Relaxed structures from a DFT study of an adlayer of CH on Al/Sc-terminated Al3Sc(111)

They can include metastable forms and reference structures, such as a clean host or a free molecule. Learned potentials proposed many of the starting structures, and made any amorphous part.

A slab (Al48CHSc16), relaxed in rev-vdW-DF2 with the first 32 atoms held:
66
Lattice="11.5808 0 0 -5.7904 10.0292 0 0 0 22.5" pbc="T T F"
Sc 0 0 6
Al 2.895 0 6
Sc 5.79 0 6
Al 8.686 0 6
Al -1.448 2.507 6
Al 1.448 2.507 6
Al 4.343 2.507 6
Al 7.238 2.507 6
Sc -2.895 5.015 6
Al 0 5.015 6
Sc 2.895 5.015 6
Al 5.79 5.015 6
Al -4.343 7.522 6
Al -1.448 7.522 6
Al 1.448 7.522 6
Al 4.343 7.522 6
Al 1.448 0.836 8.364
Al 4.343 0.836 8.364
Al 7.238 0.836 8.364
Al 10.133 0.836 8.364
Sc 0 3.343 8.364
Al 2.895 3.343 8.364
Sc 5.79 3.343 8.364
Al 8.686 3.343 8.364
Al -1.448 5.85 8.364
Al 1.448 5.85 8.364
Al 4.343 5.85 8.364
Al 7.238 5.85 8.364
Sc -2.895 8.358 8.364
Al 0 8.358 8.364
Sc 2.895 8.358 8.364
Al 5.79 8.358 8.364
Al 5.798 1.682 10.747
Sc 8.682 1.67 10.711
Al 4.353 4.185 10.748
Sc 0 6.69 10.711
Sc 5.786 6.689 10.717
Al -4.344 9.182 10.747
Al -1.454 9.181 10.746
Al -0.017 1.689 10.751
Al -1.41 4.157 10.793
Al 1.422 4.184 10.751
Al 7.192 4.159 10.798
Al -2.899 6.735 10.798
Al 2.888 6.718 10.763
Al 1.467 9.182 10.761
Al 4.31 9.184 10.762
Sc 2.891 1.674 10.865
Sc 5.789 -0.001 13.057
Sc 11.567 -0.001 13.057
Al 1.175 2.662 13.088
Al 4.609 2.672 13.087
Sc 2.888 5.024 13.056
Sc 8.683 5.016 13.065
Al -2.904 9.717 13.085
Al 1.473 7.548 13.244
Al 2.886 9.991 13.243
Al 7.288 2.5 13.295
Al 10.081 2.511 13.295
Al -0.027 5.054 13.296
Al 5.802 5.064 13.311
Al -1.416 7.483 13.297
Al 4.302 7.545 13.251
Al 7.2 7.486 13.31
C 2.897 1.672 13.584
H 2.905 1.667 14.691

A slab (Al48CHSc16), relaxed in rev-vdW-DF2 with the first 32 atoms held:
66
Lattice="11.5808 0 0 -5.7904 10.0292 0 0 0 22.5" pbc="T T F"
Sc 0 0 6
Al 2.895 0 6
Sc 5.79 0 6
Al 8.686 0 6
Al -1.448 2.507 6
Al 1.448 2.507 6
Al 4.343 2.507 6
Al 7.238 2.507 6
Sc -2.895 5.015 6
Al 0 5.015 6
Sc 2.895 5.015 6
Al 5.79 5.015 6
Al -4.343 7.522 6
Al -1.448 7.522 6
Al 1.448 7.522 6
Al 4.343 7.522 6
Al 1.448 0.836 8.364
Al 4.343 0.836 8.364
Al 7.238 0.836 8.364
Al 10.133 0.836 8.364
Sc 0 3.343 8.364
Al 2.895 3.343 8.364
Sc 5.79 3.343 8.364
Al 8.686 3.343 8.364
Al -1.448 5.85 8.364
Al 1.448 5.85 8.364
Al 4.343 5.85 8.364
Al 7.238 5.85 8.364
Sc -2.895 8.358 8.364
Al 0 8.358 8.364
Sc 2.895 8.358 8.364
Al 5.79 8.358 8.364
Sc 8.67 1.67 10.7
Al 1.417 4.168 10.74
Sc 5.797 6.695 10.721
Al 1.464 9.187 10.749
Al -0.015 1.716 10.78
Sc 2.884 1.689 10.753
Al 5.787 1.696 10.752
Al -1.428 4.154 10.776
Al 4.354 4.183 10.758
Al 7.193 4.16 10.778
Al -2.889 6.717 10.774
Sc 0.005 6.675 10.756
Al 2.901 6.709 10.764
Al -4.32 9.193 10.771
Al -1.483 9.178 10.776
Al 4.301 9.173 10.773
Sc 5.79 0.003 13.055
Al 4.447 2.514 13.135
Sc 2.828 4.982 13.136
Sc 8.661 5.012 13.058
Al 1.498 7.615 13.145
Sc 5.774 10.013 13.054
Al 10.108 2.5 13.233
Al 5.787 4.992 13.247
Al 2.892 10.013 13.243
Al 1.412 2.416 13.309
Al 7.225 2.514 13.254
Al -0.098 5.03 13.293
Al -4.339 7.535 13.272
Al -1.478 7.523 13.278
Al 4.327 7.538 13.259
Al -2.921 10 13.265
C 1.352 4.131 14.367
H 0.982 3.922 15.384

A slab (Al48CHSc16), relaxed in rev-vdW-DF2 with the first 32 atoms held:
66
Lattice="11.5808 0 0 -5.7904 10.0292 0 0 0 22.5" pbc="T T F"
Sc 0 0 6
Al 2.895 0 6
Sc 5.79 0 6
Al 8.686 0 6
Al -1.448 2.507 6
Al 1.448 2.507 6
Al 4.343 2.507 6
Al 7.238 2.507 6
Sc -2.895 5.015 6
Al 0 5.015 6
Sc 2.895 5.015 6
Al 5.79 5.015 6
Al -4.343 7.522 6
Al -1.448 7.522 6
Al 1.448 7.522 6
Al 4.343 7.522 6
Al 1.448 0.836 8.364
Al 4.343 0.836 8.364
Al 7.238 0.836 8.364
Al 10.133 0.836 8.364
Sc 0 3.343 8.364
Al 2.895 3.343 8.364
Sc 5.79 3.343 8.364
Al 8.686 3.343 8.364
Al -1.448 5.85 8.364
Al 1.448 5.85 8.364
Al 4.343 5.85 8.364
Al 7.238 5.85 8.364
Sc -2.895 8.358 8.364
Al 0 8.358 8.364
Sc 2.895 8.358 8.364
Al 5.79 8.358 8.364
Al -0.006 1.689 10.745
Sc 2.881 1.68 10.749
Sc 8.689 1.679 10.745
Al -1.434 4.171 10.745
Al 1.429 4.176 10.745
Sc -0.005 6.68 10.745
Sc 5.786 6.689 10.716
Al 5.785 1.704 10.771
Al 4.372 4.17 10.752
Al 7.201 4.169 10.759
Al -2.905 6.723 10.759
Al 2.896 6.725 10.755
Al -4.321 9.173 10.752
Al -1.478 9.182 10.771
Al 1.468 9.182 10.77
Al 4.31 9.174 10.755
Sc 2.917 5.028 13.043
Sc 5.789 10.004 13.044
Sc 5.786 0.004 13.06
Sc 8.678 5.019 13.053
Al 10.04 2.448 13.155
Al 1.514 2.469 13.157
Al 5.791 5.005 13.235
Al 0.005 5.127 13.155
Al -4.334 7.526 13.234
Al 4.335 7.526 13.228
Al 4.384 2.54 13.263
Al 7.189 2.529 13.273
Al -1.49 7.554 13.272
Al 1.49 7.553 13.276
Al -2.902 9.978 13.264
Al 2.89 9.977 13.277
C -0.03 3.361 14.131
H -0.027 3.359 15.231

A slab (Al48C4H4Sc16), relaxed in rev-vdW-DF2 with the first 32 atoms held:
72
Lattice="11.5808 0 0 -5.7904 10.0292 0 0 0 22.5" pbc="T T F"
Sc 0 0 6
Al 2.895 0 6
Sc 5.79 0 6
Al 8.686 0 6
Al -1.448 2.507 6
Al 1.448 2.507 6
Al 4.343 2.507 6
Al 7.238 2.507 6
Sc -2.895 5.015 6
Al 0 5.015 6
Sc 2.895 5.015 6
Al 5.79 5.015 6
Al -4.343 7.522 6
Al -1.448 7.522 6
Al 1.448 7.522 6
Al 4.343 7.522 6
Al 1.448 0.836 8.364
Al 4.343 0.836 8.364
Al 7.238 0.836 8.364
Al 10.133 0.836 8.364
Sc 0 3.343 8.364
Al 2.895 3.343 8.364
Sc 5.79 3.343 8.364
Al 8.686 3.343 8.364
Al -1.448 5.85 8.364
Al 1.448 5.85 8.364
Al 4.343 5.85 8.364
Al 7.238 5.85 8.364
Sc -2.895 8.358 8.364
Al 0 8.358 8.364
Sc 2.895 8.358 8.364
Al 5.79 8.358 8.364
Sc 2.902 1.695 10.706
Sc 8.685 1.68 10.714
Al 7.229 4.188 10.706
Sc -0.001 6.694 10.714
Sc 5.798 6.709 10.707
Al -1.457 9.203 10.706
Al -0.016 1.646 10.757
Al 5.793 1.697 10.821
Al 1.403 4.144 10.77
Al -1.434 4.175 10.774
Al 4.364 4.194 10.777
Al -2.893 6.711 10.821
Al 2.879 6.66 10.756
Al -4.322 9.209 10.778
Al 1.461 9.19 10.774
Al 4.299 9.159 10.771
Sc 2.829 4.858 13.13
Sc 8.556 4.857 13.12
Sc -0.131 9.872 13.121
Sc 5.724 9.873 13.131
Al 7.374 2.272 13.25
Al 10.123 2.43 13.214
Al 1.197 2.56 13.215
Al 4.849 2.886 13.25
Al -1.312 7.286 13.25
Al 1.439 7.445 13.213
Al 4.094 7.574 13.214
Al -0.096 4.931 13.271
Al -3.838 7.899 13.252
Al 2.799 9.946 13.271
Al 2.926 0.634 13.416
Al 5.824 5.652 13.419
C 3.047 2.672 14.082
C 6.533 3.919 14.085
C 5.941 7.689 14.087
C -2.153 8.933 14.085
H 3.01 2.739 15.192
H 6.507 3.8 15.187
H 5.902 7.761 15.196
H -2.178 8.816 15.188

A slab (Al48C4H4Sc16), relaxed in rev-vdW-DF2 with the first 32 atoms held:
72
Lattice="11.5808 0 0 -5.7904 10.0292 0 0 0 22.5" pbc="T T F"
Sc 0 0 6
Al 2.895 0 6
Sc 5.79 0 6
Al 8.686 0 6
Al -1.448 2.507 6
Al 1.448 2.507 6
Al 4.343 2.507 6
Al 7.238 2.507 6
Sc -2.895 5.015 6
Al 0 5.015 6
Sc 2.895 5.015 6
Al 5.79 5.015 6
Al -4.343 7.522 6
Al -1.448 7.522 6
Al 1.448 7.522 6
Al 4.343 7.522 6
Al 1.448 0.836 8.364
Al 4.343 0.836 8.364
Al 7.238 0.836 8.364
Al 10.133 0.836 8.364
Sc 0 3.343 8.364
Al 2.895 3.343 8.364
Sc 5.79 3.343 8.364
Al 8.686 3.343 8.364
Al -1.448 5.85 8.364
Al 1.448 5.85 8.364
Al 4.343 5.85 8.364
Al 7.238 5.85 8.364
Sc -2.895 8.358 8.364
Al 0 8.358 8.364
Sc 2.895 8.358 8.364
Al 5.79 8.358 8.364
Al 0.029 1.669 10.742
Sc 2.888 1.675 10.716
Al 1.431 4.196 10.698
Al 4.337 4.186 10.745
Sc 0.013 6.715 10.722
Sc 5.773 6.683 10.717
Al -4.357 9.177 10.725
Al 5.78 1.652 10.782
Al -1.392 4.192 10.754
Al 7.204 4.155 10.756
Al -2.918 6.674 10.766
Al 2.889 6.727 10.778
Al -1.5 9.181 10.777
Al 1.427 9.219 10.797
Al 4.275 9.163 10.754
Sc 8.742 1.695 10.857
Sc 8.645 4.882 13.045
Sc 5.683 9.959 13.013
Al 7.112 2.551 13.072
Al -0.786 2.773 13.122
Sc 2.724 4.941 13.107
Al -1.662 7.418 13.137
Al 4.471 2.658 13.187
Al -0.072 5.287 13.218
Sc 5.516 0.005 13.309
Al 5.728 5.015 13.31
Al 7.131 7.405 13.284
Al 1.415 7.516 13.264
Al 4.275 7.479 13.257
Al -3.086 9.688 13.258
Al 2.799 9.982 13.292
Al 1.881 2.14 13.516
C 9.035 1.982 13.629
C 0.831 3.729 14.108
C 3.616 1.178 14.225
C 1.347 9.169 14.368
H 8.891 1.881 14.728
H 0.678 3.78 15.205
H 3.779 1.102 15.32
H 1.647 9.001 15.416

A slab (Al48C6H6Sc16), relaxed in rev-vdW-DF2 with the first 32 atoms held:
76
Lattice="11.5808 0 0 -5.7904 10.0292 0 0 0 22.5" pbc="T T F"
Sc 0 0 6
Al 2.895 0 6
Sc 5.79 0 6
Al 8.686 0 6
Al -1.448 2.507 6
Al 1.448 2.507 6
Al 4.343 2.507 6
Al 7.238 2.507 6
Sc -2.895 5.015 6
Al 0 5.015 6
Sc 2.895 5.015 6
Al 5.79 5.015 6
Al -4.343 7.522 6
Al -1.448 7.522 6
Al 1.448 7.522 6
Al 4.343 7.522 6
Al 1.448 0.836 8.364
Al 4.343 0.836 8.364
Al 7.238 0.836 8.364
Al 10.133 0.836 8.364
Sc 0 3.343 8.364
Al 2.895 3.343 8.364
Sc 5.79 3.343 8.364
Al 8.686 3.343 8.364
Al -1.448 5.85 8.364
Al 1.448 5.85 8.364
Al 4.343 5.85 8.364
Al 7.238 5.85 8.364
Sc -2.895 8.358 8.364
Al 0 8.358 8.364
Sc 2.895 8.358 8.364
Al 5.79 8.358 8.364
Al 0.047 1.693 10.722
Sc 2.934 1.678 10.704
Al 1.444 4.181 10.681
Al 7.25 4.169 10.713
Sc 5.767 6.69 10.69
Al -4.395 9.214 10.719
Al -1.506 9.195 10.742
Al 4.269 9.16 10.709
Al 5.835 1.695 10.834
Sc 8.765 1.674 10.785
Al -1.439 4.238 10.834
Al 4.362 4.185 10.815
Al -2.928 6.714 10.798
Sc -0.016 6.706 10.775
Al 2.867 6.707 10.768
Al 1.421 9.209 10.792
Sc 11.306 0.061 13.026
Al 7.482 2.298 13.149
Al -0.871 2.815 13.068
Sc 2.612 4.997 13.101
Al 6.969 7.607 13.147
Sc 5.455 0.011 13.25
Sc 8.353 5.038 13.234
Al -1.755 7.537 13.214
Al 4.159 7.521 13.213
Al -3.146 9.798 13.228
Al 1.885 2.232 13.342
Al 4.755 2.793 13.263
Al 5.491 5.275 13.276
Al 1.27 7.524 13.272
Al 2.752 9.77 13.339
Al -0.187 5.324 13.525
C 9.369 1.508 13.71
C 3.648 1.348 14.07
C 0.755 3.654 14.08
C 6.516 3.732 14.063
C 1.201 9.162 14.405
C -1.755 5.999 14.453
H 9.186 1.65 14.801
H 3.65 1.307 15.182
H 0.633 3.603 15.182
H 6.469 3.699 15.169
H -1.817 6.128 15.544
H 1.468 9.016 15.465

A slab (Al48C6H6Sc16), relaxed in rev-vdW-DF2 with the first 32 atoms held:
76
Lattice="11.5808 0 0 -5.7904 10.0292 0 0 0 22.5" pbc="T T F"
Sc 0 0 6
Al 2.895 0 6
Sc 5.79 0 6
Al 8.686 0 6
Al -1.448 2.507 6
Al 1.448 2.507 6
Al 4.343 2.507 6
Al 7.238 2.507 6
Sc -2.895 5.015 6
Al 0 5.015 6
Sc 2.895 5.015 6
Al 5.79 5.015 6
Al -4.343 7.522 6
Al -1.448 7.522 6
Al 1.448 7.522 6
Al 4.343 7.522 6
Al 1.448 0.836 8.364
Al 4.343 0.836 8.364
Al 7.238 0.836 8.364
Al 10.133 0.836 8.364
Sc 0 3.343 8.364
Al 2.895 3.343 8.364
Sc 5.79 3.343 8.364
Al 8.686 3.343 8.364
Al -1.448 5.85 8.364
Al 1.448 5.85 8.364
Al 4.343 5.85 8.364
Al 7.238 5.85 8.364
Sc -2.895 8.358 8.364
Al 0 8.358 8.364
Sc 2.895 8.358 8.364
Al 5.79 8.358 8.364
Al 1.436 4.177 10.696
Al 7.226 4.177 10.696
Al -2.925 6.693 10.736
Sc -0.014 6.713 10.727
Al 2.865 6.693 10.736
Sc 5.776 6.713 10.727
Al -1.488 9.172 10.708
Al 4.303 9.172 10.708
Al 0.05 1.703 10.802
Sc 2.963 1.674 10.757
Al 5.84 1.703 10.801
Sc 8.753 1.674 10.758
Al -1.434 4.214 10.804
Al 4.356 4.214 10.804
Al -4.355 9.2 10.794
Al 1.435 9.2 10.794
Sc 2.548 5.026 13.129
Sc 8.338 5.025 13.129
Al -1.766 7.506 13.107
Al 4.025 7.506 13.107
Sc 5.418 0.035 13.192
Sc 11.21 0.034 13.193
Al 1.672 2.326 13.152
Al 7.461 2.324 13.153
Al -1.007 2.858 13.175
Al 4.782 2.858 13.174
Al -0.303 5.327 13.309
Al 5.487 5.326 13.309
Al 1.201 7.527 13.313
Al 6.991 7.526 13.313
Al -3.158 9.791 13.313
Al 2.633 9.791 13.314
C 3.498 1.496 13.796
C 9.288 1.496 13.796
C 0.709 3.761 14.072
C 6.5 3.761 14.072
C -4.692 9.19 14.417
C 1.096 9.192 14.416
H 3.3 1.571 14.89
H 9.091 1.571 14.89
H 0.652 3.702 15.176
H 6.44 3.701 15.176
H -4.414 9.053 15.475
H 1.374 9.056 15.474

A slab (Al48C6H6Sc16), relaxed in rev-vdW-DF2 with the first 32 atoms held:
76
Lattice="11.5808 0 0 -5.7904 10.0292 0 0 0 22.5" pbc="T T F"
Sc 0 0 6
Al 2.895 0 6
Sc 5.79 0 6
Al 8.686 0 6
Al -1.448 2.507 6
Al 1.448 2.507 6
Al 4.343 2.507 6
Al 7.238 2.507 6
Sc -2.895 5.015 6
Al 0 5.015 6
Sc 2.895 5.015 6
Al 5.79 5.015 6
Al -4.343 7.522 6
Al -1.448 7.522 6
Al 1.448 7.522 6
Al 4.343 7.522 6
Al 1.448 0.836 8.364
Al 4.343 0.836 8.364
Al 7.238 0.836 8.364
Al 10.133 0.836 8.364
Sc 0 3.343 8.364
Al 2.895 3.343 8.364
Sc 5.79 3.343 8.364
Al 8.686 3.343 8.364
Al -1.448 5.85 8.364
Al 1.448 5.85 8.364
Al 4.343 5.85 8.364
Al 7.238 5.85 8.364
Sc -2.895 8.358 8.364
Al 0 8.358 8.364
Sc 2.895 8.358 8.364
Al 5.79 8.358 8.364
Sc 2.899 1.67 10.713
Al -1.412 4.155 10.721
Al 4.314 4.197 10.654
Al 7.152 4.205 10.724
Al -2.889 6.643 10.737
Sc 5.756 6.704 10.73
Al -1.42 9.176 10.738
Al 1.488 9.221 10.67
Al 0.002 1.626 10.772
Al 5.743 1.662 10.771
Sc 8.617 1.758 10.795
Al 1.415 4.174 10.758
Sc 0.018 6.692 10.76
Al -4.287 9.147 10.81
Al 2.878 6.736 10.865
Al 4.345 9.257 10.857
Sc 8.659 4.74 13.033
Al 1.402 2.452 13.102
Al 6.514 2.817 13.109
Sc 3.029 4.801 13.135
Sc 0.246 9.842 13.084
Al 8.887 0.366 13.233
Al -1.205 2.531 13.184
Al -4.09 7.425 13.177
Al -1.436 7.365 13.176
Al -2.665 9.717 13.184
Al 3.972 7.829 13.315
Sc -5.499 9.888 13.323
Al -0.05 4.885 13.364
Al 1.33 7.219 13.419
Al 5.727 5.612 13.509
Al 3.983 2.085 13.618
C 8.403 2.4 13.677
C 4.983 3.829 14.111
C 2.245 8.851 14.077
C 5.744 7.672 14.214
C 2.195 1.085 14.309
C 1.487 5.531 14.414
H 8.41 2.183 14.772
H 5.096 3.782 15.217
H 2.305 8.825 15.184
H 5.819 7.797 15.315
H 1.987 0.948 15.389
H 1.476 5.486 15.514

A slab (Al48C6H6Sc16), relaxed in rev-vdW-DF2 with the first 32 atoms held:
76
Lattice="11.5808 0 0 -5.7904 10.0292 0 0 0 22.5" pbc="T T F"
Sc 0 0 6
Al 2.895 0 6
Sc 5.79 0 6
Al 8.686 0 6
Al -1.448 2.507 6
Al 1.448 2.507 6
Al 4.343 2.507 6
Al 7.238 2.507 6
Sc -2.895 5.015 6
Al 0 5.015 6
Sc 2.895 5.015 6
Al 5.79 5.015 6
Al -4.343 7.522 6
Al -1.448 7.522 6
Al 1.448 7.522 6
Al 4.343 7.522 6
Al 1.448 0.836 8.364
Al 4.343 0.836 8.364
Al 7.238 0.836 8.364
Al 10.133 0.836 8.364
Sc 0 3.343 8.364
Al 2.895 3.343 8.364
Sc 5.79 3.343 8.364
Al 8.686 3.343 8.364
Al -1.448 5.85 8.364
Al 1.448 5.85 8.364
Al 4.343 5.85 8.364
Al 7.238 5.85 8.364
Sc -2.895 8.358 8.364
Al 0 8.358 8.364
Sc 2.895 8.358 8.364
Al 5.79 8.358 8.364
Sc 2.873 1.593 10.746
Al 5.776 1.705 10.687
Sc 8.701 1.673 10.743
Al -1.448 4.182 10.716
Sc 5.75 6.639 10.75
Al -2.927 6.685 10.68
Sc -0.018 6.699 10.707
Al 1.43 9.23 10.695
Al 0.02 1.71 10.752
Al 4.291 4.143 10.832
Al 1.469 4.208 10.768
Al 7.222 4.152 10.819
Al 2.874 6.756 10.772
Al -4.336 9.129 10.792
Al -1.439 9.168 10.804
Al 4.356 9.213 10.794
Sc 5.919 0.317 13.097
Al 0.078 5 13.148
Sc -2.741 5.251 13.081
Al 1.646 7.87 13.094
Sc 0.253 0.222 13.219
Al -1.319 2.726 13.17
Al 1.391 2.772 13.165
Al 5.794 4.452 13.21
Sc 2.923 5.344 13.244
Al 6.994 7.355 13.18
Al -2.714 9.366 13.232
Al 8.799 0.177 13.324
Al 3.982 2.455 13.28
Al 7.617 2.593 13.258
Al 4.323 7.856 13.26
Al -0.86 7.446 13.591
C 2.408 1.142 13.835
C 5.287 6.226 13.871
C 5.783 2.509 14.077
C -2.829 7.4 14.106
C 0.903 6.409 14.268
C 4.507 9.472 14.431
H 2.514 1.271 14.937
H 5.443 6.384 14.961
H 5.807 2.59 15.182
H -2.959 7.481 15.207
H 1.14 6.34 15.348
H 4.233 9.273 15.48

A slab (Al48C8H8Sc16), relaxed in rev-vdW-DF2 with the first 32 atoms held:
80
Lattice="11.5808 0 0 -5.7904 10.0292 0 0 0 22.5" pbc="T T F"
Sc 0 0 6
Al 2.895 0 6
Sc 5.79 0 6
Al 8.686 0 6
Al -1.448 2.507 6
Al 1.448 2.507 6
Al 4.343 2.507 6
Al 7.238 2.507 6
Sc -2.895 5.015 6
Al 0 5.015 6
Sc 2.895 5.015 6
Al 5.79 5.015 6
Al -4.343 7.522 6
Al -1.448 7.522 6
Al 1.448 7.522 6
Al 4.343 7.522 6
Al 1.448 0.836 8.364
Al 4.343 0.836 8.364
Al 7.238 0.836 8.364
Al 10.133 0.836 8.364
Sc 0 3.343 8.364
Al 2.895 3.343 8.364
Sc 5.79 3.343 8.364
Al 8.686 3.343 8.364
Al -1.448 5.85 8.364
Al 1.448 5.85 8.364
Al 4.343 5.85 8.364
Al 7.238 5.85 8.364
Sc -2.895 8.358 8.364
Al 0 8.358 8.364
Sc 2.895 8.358 8.364
Al 5.79 8.358 8.364
Al 1.462 4.168 10.68
Al 7.252 4.168 10.68
Sc -0.032 6.702 10.748
Sc 5.759 6.701 10.748
Al -1.491 9.18 10.676
Al 4.299 9.18 10.676
Al 0.065 1.694 10.78
Sc 2.982 1.668 10.759
Al 5.855 1.694 10.781
Sc 8.774 1.668 10.762
Al -1.427 4.235 10.837
Al 4.364 4.234 10.838
Al -2.939 6.705 10.77
Al 2.852 6.705 10.77
Al -4.371 9.211 10.763
Al 1.42 9.211 10.763
Al 1.632 2.311 13.087
Al 7.419 2.311 13.085
Al -1.018 2.828 13.1
Al 4.77 2.828 13.102
Al -1.766 7.573 13.117
Al 4.024 7.574 13.116
Sc 5.383 0.051 13.182
Sc 11.174 0.051 13.181
Sc 2.506 5.034 13.205
Sc 8.296 5.033 13.205
Al 1.086 7.555 13.19
Al 6.877 7.555 13.189
Al -3.191 9.783 13.303
Al 2.6 9.783 13.304
Al -0.334 5.331 13.479
Al 5.457 5.331 13.48
C 3.455 1.502 13.738
C 9.245 1.502 13.734
C 0.643 3.694 14.05
C 6.434 3.694 14.051
C -1.884 6.083 14.412
C 3.906 6.084 14.412
C -4.721 9.133 14.378
C 1.069 9.134 14.379
H 3.253 1.631 14.826
H 9.04 1.636 14.821
H 0.615 3.589 15.153
H 6.408 3.588 15.153
H -4.494 8.978 15.445
H 1.296 8.978 15.446
H -1.901 6.255 15.498
H 3.887 6.256 15.499

A slab (Al48C8H8Sc16), relaxed in rev-vdW-DF2 with the first 32 atoms held:
80
Lattice="11.5808 0 0 -5.7904 10.0292 0 0 0 22.5" pbc="T T F"
Sc 0 0 6
Al 2.895 0 6
Sc 5.79 0 6
Al 8.686 0 6
Al -1.448 2.507 6
Al 1.448 2.507 6
Al 4.343 2.507 6
Al 7.238 2.507 6
Sc -2.895 5.015 6
Al 0 5.015 6
Sc 2.895 5.015 6
Al 5.79 5.015 6
Al -4.343 7.522 6
Al -1.448 7.522 6
Al 1.448 7.522 6
Al 4.343 7.522 6
Al 1.448 0.836 8.364
Al 4.343 0.836 8.364
Al 7.238 0.836 8.364
Al 10.133 0.836 8.364
Sc 0 3.343 8.364
Al 2.895 3.343 8.364
Sc 5.79 3.343 8.364
Al 8.686 3.343 8.364
Al -1.448 5.85 8.364
Al 1.448 5.85 8.364
Al 4.343 5.85 8.364
Al 7.238 5.85 8.364
Sc -2.895 8.358 8.364
Al 0 8.358 8.364
Sc 2.895 8.358 8.364
Al 5.79 8.358 8.364
Sc 2.872 1.641 10.738
Al 5.814 1.656 10.682
Al 0.028 1.794 10.69
Al 4.342 4.109 10.681
Al -1.484 4.213 10.686
Al 1.462 4.231 10.669
Al -2.912 6.695 10.737
Al 2.887 6.778 10.739
Al 1.448 9.205 10.714
Sc 8.756 1.615 10.809
Al 7.249 4.11 10.826
Sc -0.003 6.709 10.781
Al -1.5 9.174 10.78
Al 4.365 9.181 10.785
Sc 5.755 6.571 10.866
Al -4.442 9.171 10.868
Sc 3.016 5.129 12.959
Sc 5.757 0.114 13.056
Al 7.426 2.448 13.129
Al 1.318 2.921 13.069
Al 5.557 4.136 13.126
Sc -0.154 0.665 13.247
Al -1.358 3.384 13.212
Al 1.356 7.695 13.161
Al 3.079 9.744 13.222
Sc 8.089 5.603 13.264
Al -1.429 7.326 13.33
Al -3.042 9.684 13.253
Al 6.362 7.918 13.445
Al 3.756 2.167 13.506
C 9.22 1.696 13.676
C 5.449 6.016 13.767
Al 0.514 5.263 13.909
C -3.309 7.817 14.049
C 1.961 1.288 14.136
C 5.675 2.234 14.093
C -1.453 5.256 14.173
C 4.755 8.946 14.331
Al 3.931 7.19 14.394
C 2.126 6.383 14.606
H 9.042 1.635 14.776
H 5.883 5.971 14.81
H 1.765 1.293 15.231
H 5.818 2.306 15.193
H -3.198 7.89 15.155
H -1.745 5.228 15.252
H 4.872 9.457 15.315
H 1.795 6.765 15.591

A slab (Al48C8H8Sc16), relaxed in rev-vdW-DF2 with the first 32 atoms held:
80
Lattice="11.5808 0 0 -5.7904 10.0292 0 0 0 22.5" pbc="T T F"
Sc 0 0 6
Al 2.895 0 6
Sc 5.79 0 6
Al 8.686 0 6
Al -1.448 2.507 6
Al 1.448 2.507 6
Al 4.343 2.507 6
Al 7.238 2.507 6
Sc -2.895 5.015 6
Al 0 5.015 6
Sc 2.895 5.015 6
Al 5.79 5.015 6
Al -4.343 7.522 6
Al -1.448 7.522 6
Al 1.448 7.522 6
Al 4.343 7.522 6
Al 1.448 0.836 8.364
Al 4.343 0.836 8.364
Al 7.238 0.836 8.364
Al 10.133 0.836 8.364
Sc 0 3.343 8.364
Al 2.895 3.343 8.364
Sc 5.79 3.343 8.364
Al 8.686 3.343 8.364
Al -1.448 5.85 8.364
Al 1.448 5.85 8.364
Al 4.343 5.85 8.364
Al 7.238 5.85 8.364
Sc -2.895 8.358 8.364
Al 0 8.358 8.364
Sc 2.895 8.358 8.364
Al 5.79 8.358 8.364
Al 4.407 4.195 10.6
Al 4.296 9.168 10.601
Al 5.814 1.663 10.748
Sc 8.687 1.664 10.671
Al -1.421 4.148 10.68
Al -2.938 6.636 10.689
Sc 5.78 6.73 10.727
Al -1.546 9.234 10.672
Al -0.002 1.667 10.848
Al 1.427 4.229 10.777
Al 2.868 6.659 10.752
Al 1.461 9.179 10.766
Al 7.235 4.179 10.938
Al -4.311 9.224 10.885
Sc 2.932 1.806 11.001
Sc -0.125 6.754 10.997
Al 4.352 7.327 13.011
Al 9.831 2.412 13.099
Sc 3.449 4.535 13.145
Al -2.19 7.629 13.059
Sc -0.179 9.399 13.125
Sc 5.031 9.92 13.144
Al 8.131 0.33 13.226
Al 4.962 2.194 13.229
Sc -2.26 4.971 13.249
Al 2.792 0.107 13.339
Al 0.59 5.02 13.264
Al 6.415 5.457 13.314
Al 1.808 7.285 13.292
Al 0.938 2.118 13.472
C 2.953 2.179 13.466
C -0.256 7.013 13.528
Al 6.859 8.105 13.654
Al 7.315 2.988 14.025
C 3.144 8.67 13.974
C 6.496 1.112 14.144
C -0.414 3.551 14.095
C 5.463 3.94 14.137
C -3.599 6.558 14.152
C 1.037 0.028 14.343
H 3.059 2.16 14.582
H -0.338 6.823 14.624
H 3.219 8.605 15.078
H 6.365 0.885 15.229
H -0.511 3.533 15.198
H 5.196 3.929 15.219
H -3.424 6.482 15.248
H 1.107 0.086 15.447
